Relaxed structures from a DFT study of gaseous Sc(MeCp)2; name: bis(methylcyclopentadienyl)scandium

They can include metastable forms and fragments. An ion may have rearranged or come apart. Learned potentials proposed many of the starting structures.

The neutral form of Sc(MeCp)2 (12 C, 14 H and 1 Sc atoms, doublet), relaxed in ωB97X-D3(BJ):
27
pbc="F F F"
Sc -0.568 0.552 0.557
C -0.826 -1.754 1.359
C -0.974 -1.808 -0.051
C -0.086 -2.555 -1.011
C -2.124 -1.045 -0.389
C -2.693 -0.527 0.814
C -1.881 -0.968 1.899
H -0.027 -2.233 1.927
H 0.004 -2.028 -1.974
H -0.49 -3.559 -1.221
H 0.927 -2.686 -0.6
H -2.518 -0.909 -1.398
H -3.614 0.053 0.892
H -2.056 -0.771 2.958
C 1.758 1.254 0.784
C 1.491 1.283 -0.61
C 2.165 0.445 -1.664
C 0.486 2.26 -0.83
C 0.137 2.845 0.423
C 0.931 2.218 1.428
H 2.483 0.6 1.273
H 3.073 0.944 -2.042
H 1.501 0.272 -2.525
H 2.468 -0.535 -1.267
H 0.068 2.527 -1.803
H -0.571 3.662 0.576
H 0.937 2.461 2.492

The cation of Sc(MeCp)2 (12 C, 14 H and 1 Sc atoms, charge +1, singlet), relaxed in ωB97X-D3(BJ):
27
pbc="F F F"
Sc -0.889 0.019 0.233
C 0.579 -0.276 -1.614
C -0.495 0.532 -2.075
C -0.396 1.946 -2.579
C -1.679 -0.257 -1.991
C -1.327 -1.551 -1.511
C 0.068 -1.561 -1.271
H 1.624 0.034 -1.556
H 0.437 2.489 -2.108
H -0.21 1.941 -3.665
H -1.326 2.509 -2.412
H -2.679 0.066 -2.293
H -2.013 -2.387 -1.359
H 0.651 -2.405 -0.902
C 0.815 1.039 1.552
C 0.935 -0.364 1.773
C 2.145 -1.209 1.497
C -0.27 -0.794 2.392
C -1.117 0.338 2.576
C -0.44 1.473 2.062
H 1.58 1.676 1.104
H 2.684 -0.874 0.599
H 1.881 -2.269 1.379
H 2.844 -1.136 2.346
H -0.492 -1.817 2.702
H -2.098 0.336 3.056
H -0.812 2.5 2.063
